Relaxed structures from a DFT study of Ni substituting for Al at the coincidence interface of NiAl(110) with Ta-terminated WC-type TaN(0001)

They can include metastable forms and reference structures, such as a clean host or a free molecule. Learned potentials proposed many of the starting structures, and made any amorphous part.

A slab (Al77N60Ni79Ta80, net moment 5.5 μB), relaxed in r2SCAN with the first 66 atoms held:
296
Lattice="-8.5906 8.0993 0 -5.7271 -12.149 0 0 0 34.22" pbc="T T F"
N -5.776 -12.077 13.678
N -7.926 -10.06 13.691
N -5.057 -9.253 13.666
N -7.192 -7.238 13.715
N -4.347 -6.405 13.658
N -9.377 -5.212 13.719
N -6.496 -4.389 13.7
N -3.619 -3.574 13.664
N -11.529 -3.186 13.681
N -8.662 -2.391 13.712
N -5.774 -1.571 13.706
N -2.891 -0.736 13.701
N -10.801 -0.348 13.687
N -7.946 0.446 13.712
N -5.075 1.257 13.721
N -10.095 2.502 13.665
N -7.24 3.281 13.685
N -4.354 4.089 13.689
N -9.35 5.323 13.689
N -6.504 6.116 13.692
Ta -6.258 -10.439 15.127
Ta -10.57 -6.49 15.116
Ta -4.807 -4.744 15.087
Ta -12.706 -4.4 15.136
Ta -1.972 -3.976 15.134
Ta -4.045 -1.955 15.143
Ta -12.017 -1.556 15.139
Ta -1.183 -1.141 15.142
Ta -11.3 1.288 15.13
Ta -8.502 2.066 15.136
Ta -8.389 -8.433 15.154
Ta -5.473 -7.631 15.151
Ta -7.681 -5.612 15.211
Ta -9.924 -3.611 15.167
Ta -6.971 -2.798 15.161
Ta -9.159 -0.771 15.153
Ta -6.274 0.002 15.209
Ta -3.388 0.92 15.209
Ta -5.632 2.887 15.154
Ta -7.689 4.861 15.161
Ni -6.776 -7.657 17.292
Ni -6.16 -3.87 17.343
Ni -3.618 -3.742 17.341
Ni -8.66 -3.427 17.311
Ni -9.226 4.608 17.335
Al -5 -9.488 17.447
Ni -9.249 -7.402 17.401
Al -4.876 -5.99 17.439
Ni -12.14 -3.371 17.392
Ni -11.786 0.283 17.415
Ni -0.622 0.339 17.368
Ni -8.971 0.642 17.386
Ni -6.026 4.74 17.429
Al -7.783 -9.829 17.483
Al -10.506 -5.218 17.467
Al -10.401 -1.681 17.462
Al -2.237 -1.731 17.526
Al -7.613 -1.33 17.498
Al -10.517 2.52 17.458
Al -7.501 2.811 17.491
Al -7.726 6.531 17.461
Al -5.051 -1.598 17.575
Ni -3.52 0.257 17.595
Ni -6.215 0.777 17.558
Al -4.656 2.576 17.6
Al -7.745 -5.571 17.841
Ta -6.259 -10.474 6.503
Ta -8.407 -8.45 6.508
Ta -5.543 -7.64 6.502
Ta -10.552 -6.426 6.508
Ta -7.691 -5.615 6.509
Ta -4.828 -4.804 6.502
Ta -12.7 -4.401 6.503
Ta -1.962 -3.995 6.5
Ta -9.836 -3.591 6.508
Ta -6.974 -2.78 6.509
Ta -4.111 -1.969 6.506
Ta -11.984 -1.566 6.502
Ta -1.247 -1.16 6.503
Ta -9.12 -0.757 6.507
Ta -6.258 0.054 6.511
Ta -3.395 0.865 6.509
Ta -11.268 1.269 6.5
Ta -8.404 2.078 6.505
Ta -5.541 2.888 6.509
Ta -7.688 4.913 6.504
N -5.781 -12.094 7.97
N -7.931 -10.069 7.975
N -5.066 -9.259 7.969
N -7.215 -7.233 7.975
N -4.35 -6.424 7.968
N -12.224 -6.021 7.973
N -9.361 -5.211 7.978
N -6.5 -4.399 7.976
N -3.634 -3.587 7.97
N -11.507 -3.186 7.972
N -8.645 -2.376 7.977
N -5.783 -1.565 7.978
N -2.918 -0.753 7.975
N -10.791 -0.351 7.97
N -7.928 0.458 7.976
N -5.066 1.268 7.979
N -10.076 2.485 7.968
N -7.212 3.293 7.974
N -4.35 4.103 7.977
N -9.36 5.32 7.97
Ta -6.262 -10.47 9.376
Ta -8.41 -8.447 9.384
Ta -5.546 -7.635 9.376
Ta -10.557 -6.425 9.383
Ta -7.694 -5.612 9.387
Ta -4.831 -4.8 9.374
Ta -12.704 -4.398 9.377
Ta -1.965 -3.99 9.373
Ta -9.841 -3.589 9.384
Ta -6.978 -2.778 9.386
Ta -4.114 -1.965 9.381
Ta -11.988 -1.563 9.376
Ta -1.249 -1.156 9.378
Ta -9.125 -0.754 9.383
Ta -6.262 0.056 9.39
Ta -3.398 0.868 9.387
Ta -11.272 1.273 9.372
Ta -8.409 2.08 9.379
Ta -5.546 2.889 9.386
Ta -7.693 4.916 9.378
N -5.781 -12.09 10.821
N -7.933 -10.067 10.83
N -5.067 -9.255 10.82
N -7.216 -7.228 10.833
N -4.351 -6.42 10.815
N -9.36 -5.211 10.836
N -6.505 -4.399 10.831
N -3.634 -3.581 10.818
N -11.509 -3.185 10.825
N -8.648 -2.376 10.834
N -5.784 -1.563 10.836
N -2.918 -0.748 10.831
N -10.793 -0.349 10.823
N -7.93 0.457 10.834
N -5.067 1.267 10.839
N -10.078 2.487 10.818
N -7.216 3.291 10.829
N -4.353 4.099 10.832
N -9.36 5.325 10.822
N -6.499 6.127 10.825
Ta -4.83 -4.795 12.249
Ta -6.259 -10.466 12.259
Ta -8.408 -8.447 12.274
Ta -5.544 -7.629 12.261
Ta -10.557 -6.429 12.268
Ta -7.693 -5.613 12.292
Ta -12.704 -4.401 12.261
Ta -1.963 -3.984 12.253
Ta -9.843 -3.593 12.277
Ta -6.981 -2.778 12.279
Ta -4.11 -1.957 12.27
Ta -11.988 -1.561 12.26
Ta -1.245 -1.15 12.267
Ta -9.127 -0.759 12.274
Ta -6.261 0.051 12.289
Ta -3.397 0.869 12.286
Ta -11.273 1.277 12.254
Ta -8.413 2.075 12.266
Ta -5.548 2.88 12.277
Ta -7.694 4.914 12.266
Ni -3.436 -5.673 19.429
Al -13.469 -3.561 19.444
Ni -11.996 -1.541 19.421
Ni -6.354 -9.68 19.488
Al -4.873 -7.684 19.481
Al -10.543 -7.572 19.539
Ni -11.953 -5.515 19.452
Al -4.857 -3.614 19.502
Al -2.028 -3.608 19.463
Al -10.519 -3.493 19.485
Ni -9.028 -1.503 19.509
Al -2.009 0.423 19.517
Al -10.502 0.48 19.457
Al -7.668 0.558 19.534
Ni -9.088 2.549 19.456
Al -7.675 4.608 19.461
Ni -9.185 6.546 19.46
Al -7.749 -7.637 19.556
Ni -6.206 -5.63 19.615
Al -7.641 -3.538 19.559
Ni -3.509 -1.575 19.587
Ni -6.283 -1.504 19.617
Al -4.859 0.502 19.6
Ni -3.384 2.479 19.606
Ni -6.215 2.574 19.574
Ni -9.201 -5.558 19.65
Al -4.841 -9.635 21.497
Ni -6.261 -7.595 21.54
Ni -9.142 -3.579 21.545
Ni -12.019 -3.542 21.47
Ni -3.414 -3.532 21.53
Al -10.565 -1.54 21.5
Al -1.968 -1.543 21.537
Ni -11.978 0.469 21.474
Ni -9.142 0.491 21.531
Ni -0.539 0.483 21.512
Al -10.569 2.517 21.493
Al -7.717 2.524 21.544
Ni -9.137 4.539 21.464
Ni -6.278 4.517 21.529
Al -7.706 6.564 21.495
Al -7.689 -9.635 21.577
Ni -9.143 -7.592 21.589
Al -10.614 -5.576 21.582
Al -7.693 -5.584 21.583
Al -4.793 -5.591 21.563
Ni -6.244 -3.577 21.586
Al -7.713 -1.537 21.586
Al -4.855 -1.53 21.606
Ni -6.278 0.507 21.612
Ni -3.406 0.479 21.6
Al -4.829 2.512 21.599
Al -4.816 -7.597 23.543
Al -13.422 -3.558 23.535
Al -10.593 -3.57 23.545
Al -1.955 -3.556 23.536
Al -10.584 0.495 23.54
Al -7.718 4.525 23.541
Ni -6.24 -9.62 23.568
Al -7.686 -7.604 23.576
Ni -12.034 -5.603 23.576
Ni -9.149 -5.594 23.597
Ni -6.24 -5.56 23.594
Ni -3.394 -5.552 23.57
Al -7.72 -3.566 23.572
Al -4.818 -3.501 23.619
Ni -11.998 -1.533 23.551
Ni -9.173 -1.545 23.574
Ni -6.307 -1.544 23.589
Ni -3.353 -1.518 23.572
Al -4.837 0.44 23.639
Al -7.735 0.483 23.577
Al -1.944 0.504 23.567
Ni -9.156 2.504 23.567
Ni -6.285 2.487 23.593
Ni -3.404 2.515 23.599
Al -4.86 4.53 23.58
Ni -9.114 6.571 23.563
Al -7.688 -9.633 25.597
Al -4.83 -9.629 25.589
Ni -9.129 -7.604 25.571
Ni -6.249 -7.601 25.565
Al -10.586 -5.596 25.597
Al -7.695 -5.573 25.601
Al -4.821 -5.573 25.596
Ni -12.011 -3.564 25.565
Ni -9.163 -3.569 25.566
Ni -6.279 -3.547 25.576
Ni -3.372 -3.539 25.577
Al -10.583 -1.542 25.59
Al -7.71 -1.543 25.578
Ni -4.829 -1.525 25.556
Al -1.973 -1.53 25.576
Ni -11.995 0.49 25.567
Ni -9.168 0.484 25.577
Ni -6.304 0.476 25.585
Ni -3.369 0.489 25.581
Ni -0.521 0.492 25.574
Al -10.572 2.525 25.595
Al -7.717 2.498 25.6
Al -4.841 2.509 25.603
Ni -9.13 4.536 25.566
Ni -6.294 4.522 25.572
Al -7.706 6.557 25.596
Ni -6.258 -9.632 27.511
Ni -12.007 -5.595 27.517
Ni -9.144 -5.59 27.504
Ni -6.258 -5.573 27.506
Ni -3.403 -5.573 27.517
Ni -12.003 -1.537 27.513
Ni -9.149 -1.539 27.5
Ni -6.294 -1.537 27.45
Ni -3.375 -1.531 27.46
Ni -9.145 2.508 27.518
Ni -6.28 2.499 27.51
Ni -3.398 2.51 27.506
Ni -9.13 6.563 27.509
Al -4.833 -3.521 27.616
Al -4.835 0.456 27.614
Al -7.694 -7.607 27.683
Al -4.836 -7.6 27.696
Al -13.423 -3.563 27.695
Al -10.576 -3.567 27.689
Al -7.712 -3.557 27.686
Al -1.968 -3.553 27.702
Al -10.581 0.488 27.697
Al -7.715 0.477 27.698
Al -1.963 0.49 27.698
Al -7.705 4.529 27.695
Al -4.842 4.526 27.687

A slab (Al77N60Ni79Ta80, net moment 5.3 μB), relaxed in r2SCAN with the first 66 atoms held:
296
Lattice="-8.5906 8.0993 0 -5.7271 -12.149 0 0 0 34.22" pbc="T T F"
N -5.776 -12.077 13.678
N -7.926 -10.06 13.691
N -5.057 -9.253 13.666
N -7.192 -7.238 13.715
N -4.347 -6.405 13.658
N -9.377 -5.212 13.719
N -6.496 -4.389 13.7
N -3.619 -3.574 13.664
N -11.529 -3.186 13.681
N -8.662 -2.391 13.712
N -5.774 -1.571 13.706
N -2.891 -0.736 13.701
N -10.801 -0.348 13.687
N -7.946 0.446 13.712
N -5.075 1.257 13.721
N -10.095 2.502 13.665
N -7.24 3.281 13.685
N -4.354 4.089 13.689
N -9.35 5.323 13.689
N -6.504 6.116 13.692
Ta -6.258 -10.439 15.127
Ta -10.57 -6.49 15.116
Ta -4.807 -4.744 15.087
Ta -12.706 -4.4 15.136
Ta -1.972 -3.976 15.134
Ta -4.045 -1.955 15.143
Ta -12.017 -1.556 15.139
Ta -1.183 -1.141 15.142
Ta -11.3 1.288 15.13
Ta -8.502 2.066 15.136
Ta -8.389 -8.433 15.154
Ta -5.473 -7.631 15.151
Ta -7.681 -5.612 15.211
Ta -9.924 -3.611 15.167
Ta -6.971 -2.798 15.161
Ta -9.159 -0.771 15.153
Ta -6.274 0.002 15.209
Ta -3.388 0.92 15.209
Ta -5.632 2.887 15.154
Ta -7.689 4.861 15.161
Ni -6.776 -7.657 17.292
Ni -6.16 -3.87 17.343
Ni -3.618 -3.742 17.341
Ni -8.66 -3.427 17.311
Ni -9.226 4.608 17.335
Al -5 -9.488 17.447
Ni -9.249 -7.402 17.401
Al -4.876 -5.99 17.439
Ni -12.14 -3.371 17.392
Ni -11.786 0.283 17.415
Ni -0.622 0.339 17.368
Ni -8.971 0.642 17.386
Ni -6.026 4.74 17.429
Al -7.783 -9.829 17.483
Al -10.506 -5.218 17.467
Al -10.401 -1.681 17.462
Al -2.237 -1.731 17.526
Al -7.613 -1.33 17.498
Al -10.517 2.52 17.458
Al -7.501 2.811 17.491
Al -7.726 6.531 17.461
Al -5.051 -1.598 17.575
Ni -3.52 0.257 17.595
Ni -6.215 0.777 17.558
Al -4.656 2.576 17.6
Al -7.745 -5.571 17.841
Ta -6.259 -10.474 6.503
Ta -8.407 -8.45 6.508
Ta -5.544 -7.639 6.502
Ta -10.553 -6.426 6.508
Ta -7.691 -5.615 6.509
Ta -4.828 -4.804 6.502
Ta -12.7 -4.401 6.503
Ta -1.962 -3.994 6.5
Ta -9.837 -3.591 6.508
Ta -6.975 -2.78 6.509
Ta -4.111 -1.969 6.506
Ta -11.984 -1.566 6.502
Ta -1.247 -1.16 6.503
Ta -9.12 -0.757 6.507
Ta -6.258 0.054 6.511
Ta -3.396 0.865 6.509
Ta -11.269 1.269 6.5
Ta -8.404 2.078 6.505
Ta -5.542 2.888 6.509
Ta -7.689 4.913 6.504
N -5.781 -12.094 7.97
N -7.931 -10.069 7.975
N -5.066 -9.259 7.969
N -7.215 -7.233 7.975
N -4.35 -6.424 7.967
N -12.223 -6.021 7.972
N -9.361 -5.211 7.977
N -6.5 -4.399 7.975
N -3.634 -3.587 7.969
N -11.507 -3.186 7.972
N -8.645 -2.376 7.977
N -5.783 -1.564 7.978
N -2.918 -0.753 7.974
N -10.791 -0.351 7.97
N -7.928 0.458 7.976
N -5.066 1.268 7.979
N -10.076 2.485 7.968
N -7.212 3.293 7.974
N -4.35 4.103 7.977
N -9.36 5.321 7.969
Ta -6.262 -10.47 9.376
Ta -8.41 -8.447 9.384
Ta -5.546 -7.635 9.376
Ta -10.557 -6.425 9.383
Ta -7.695 -5.612 9.387
Ta -4.831 -4.8 9.374
Ta -12.704 -4.398 9.377
Ta -1.965 -3.99 9.372
Ta -9.841 -3.589 9.384
Ta -6.978 -2.778 9.386
Ta -4.114 -1.965 9.381
Ta -11.988 -1.563 9.375
Ta -1.25 -1.156 9.378
Ta -9.125 -0.754 9.383
Ta -6.262 0.056 9.39
Ta -3.398 0.868 9.387
Ta -11.272 1.273 9.372
Ta -8.409 2.08 9.379
Ta -5.546 2.889 9.386
Ta -7.693 4.915 9.378
N -5.781 -12.09 10.821
N -7.933 -10.067 10.83
N -5.067 -9.255 10.82
N -7.216 -7.228 10.833
N -4.351 -6.42 10.815
N -9.36 -5.211 10.836
N -6.505 -4.399 10.831
N -3.634 -3.581 10.818
N -11.509 -3.185 10.825
N -8.648 -2.376 10.834
N -5.784 -1.563 10.836
N -2.918 -0.748 10.831
N -10.793 -0.349 10.823
N -7.93 0.457 10.834
N -5.067 1.267 10.839
N -10.078 2.487 10.818
N -7.216 3.291 10.829
N -4.353 4.099 10.832
N -9.361 5.324 10.822
N -6.499 6.127 10.825
Ta -4.83 -4.795 12.249
Ta -6.259 -10.466 12.259
Ta -8.408 -8.447 12.274
Ta -5.544 -7.629 12.261
Ta -10.557 -6.429 12.267
Ta -7.693 -5.613 12.292
Ta -12.704 -4.401 12.261
Ta -1.963 -3.984 12.253
Ta -9.842 -3.593 12.277
Ta -6.981 -2.778 12.279
Ta -4.11 -1.957 12.27
Ta -11.988 -1.561 12.26
Ta -1.246 -1.15 12.267
Ta -9.127 -0.759 12.274
Ta -6.261 0.051 12.289
Ta -3.397 0.869 12.286
Ta -11.273 1.277 12.254
Ta -8.413 2.075 12.266
Ta -5.548 2.88 12.277
Ta -7.694 4.914 12.266
Ni -3.436 -5.67 19.428
Ni -11.951 -5.512 19.45
Al -13.469 -3.558 19.442
Ni -11.994 -1.538 19.421
Ni -6.356 -9.676 19.487
Al -4.871 -7.682 19.481
Al -10.543 -7.566 19.538
Al -4.858 -3.612 19.502
Al -2.027 -3.606 19.462
Al -10.514 -3.49 19.485
Ni -9.027 -1.498 19.512
Al -2.01 0.425 19.513
Al -10.5 0.481 19.459
Al -7.667 0.562 19.533
Ni -9.087 2.552 19.455
Al -7.676 4.612 19.461
Ni -9.187 6.549 19.457
Al -7.748 -7.633 19.557
Ni -6.208 -5.63 19.614
Al -7.642 -3.533 19.558
Ni -3.51 -1.571 19.591
Ni -6.281 -1.499 19.624
Al -4.859 0.506 19.602
Ni -3.383 2.486 19.603
Ni -6.213 2.58 19.572
Ni -9.197 -5.554 19.653
Al -4.841 -9.631 21.492
Ni -6.262 -7.594 21.541
Ni -12.016 -3.535 21.459
Ni -3.411 -3.53 21.524
Al -10.561 -1.535 21.505
Al -1.97 -1.539 21.541
Ni -11.976 0.47 21.479
Ni -9.133 0.496 21.536
Ni -0.547 0.486 21.504
Al -10.566 2.519 21.489
Al -7.715 2.532 21.541
Ni -9.139 4.548 21.468
Ni -6.278 4.529 21.529
Al -7.707 6.572 21.491
Al -7.689 -9.629 21.577
Ni -9.144 -7.583 21.586
Al -10.614 -5.567 21.582
Al -7.693 -5.578 21.586
Al -4.794 -5.591 21.561
Ni -9.137 -3.57 21.554
Ni -6.25 -3.572 21.585
Al -7.708 -1.532 21.595
Al -4.854 -1.525 21.615
Ni -6.281 0.516 21.61
Ni -3.398 0.485 21.597
Al -4.827 2.523 21.597
Al -4.819 -7.588 23.543
Al -13.423 -3.553 23.509
Al -10.598 -3.56 23.547
Al -1.957 -3.55 23.536
Al -10.579 0.494 23.539
Al -7.719 4.533 23.541
Ni -6.235 -9.61 23.57
Al -7.687 -7.593 23.576
Ni -12.035 -5.6 23.578
Ni -9.153 -5.582 23.599
Ni -6.251 -5.555 23.598
Ni -3.382 -5.559 23.565
Al -7.719 -3.554 23.59
Al -4.816 -3.541 23.586
Ni -12.008 -1.523 23.555
Ni -9.167 -1.542 23.586
Ni -6.277 -1.536 23.623
Ni -3.376 -1.511 23.605
Al -7.725 0.481 23.587
Al -4.827 0.497 23.61
Al -1.945 0.507 23.572
Ni -9.151 2.505 23.56
Ni -6.292 2.497 23.593
Ni -3.391 2.531 23.601
Al -4.859 4.535 23.578
Ni -9.112 6.575 23.567
Ni -6.238 -11.645 25.542
Ni -12.021 -3.555 25.533
Al -7.672 -9.61 25.598
Al -4.832 -9.628 25.6
Ni -9.136 -7.601 25.572
Ni -6.246 -7.575 25.559
Al -10.598 -5.596 25.597
Al -7.71 -5.569 25.607
Al -4.82 -5.555 25.598
Ni -9.187 -3.564 25.589
Ni -6.268 -3.544 25.585
Ni -3.369 -3.535 25.573
Al -10.597 -1.53 25.593
Al -7.73 -1.539 25.615
Al -4.821 -1.522 25.623
Al -1.937 -1.528 25.603
Ni -11.997 0.51 25.559
Ni -9.169 0.485 25.577
Ni -6.284 0.482 25.591
Ni -3.357 0.499 25.603
Al -10.564 2.524 25.59
Al -7.718 2.5 25.6
Al -4.833 2.508 25.609
Ni -9.128 4.53 25.555
Ni -6.294 4.514 25.565
Al -7.703 6.573 25.608
Ni -6.238 -9.588 27.51
Ni -12.023 -5.623 27.517
Ni -9.168 -5.571 27.506
Ni -3.39 -5.556 27.513
Ni -6.268 -5.55 27.505
Ni -13.422 -3.555 27.533
Ni -12.027 -1.498 27.514
Ni -9.182 -1.549 27.515
Ni -6.279 -1.532 27.516
Ni -3.359 -1.509 27.519
Ni -9.15 2.498 27.514
Ni -6.273 2.492 27.51
Ni -3.375 2.508 27.508
Ni -9.099 6.542 27.522
Al -7.694 -7.588 27.68
Al -4.837 -7.558 27.684
Al -10.695 -3.562 27.691
Al -7.73 -3.55 27.688
Al -4.822 -3.533 27.689
Al -1.951 -3.55 27.697
Al -10.588 0.493 27.698
Al -7.721 0.474 27.697
Al -4.818 0.488 27.691
Al -1.843 0.505 27.694
Al -7.705 4.501 27.687
Al -4.843 4.526 27.683
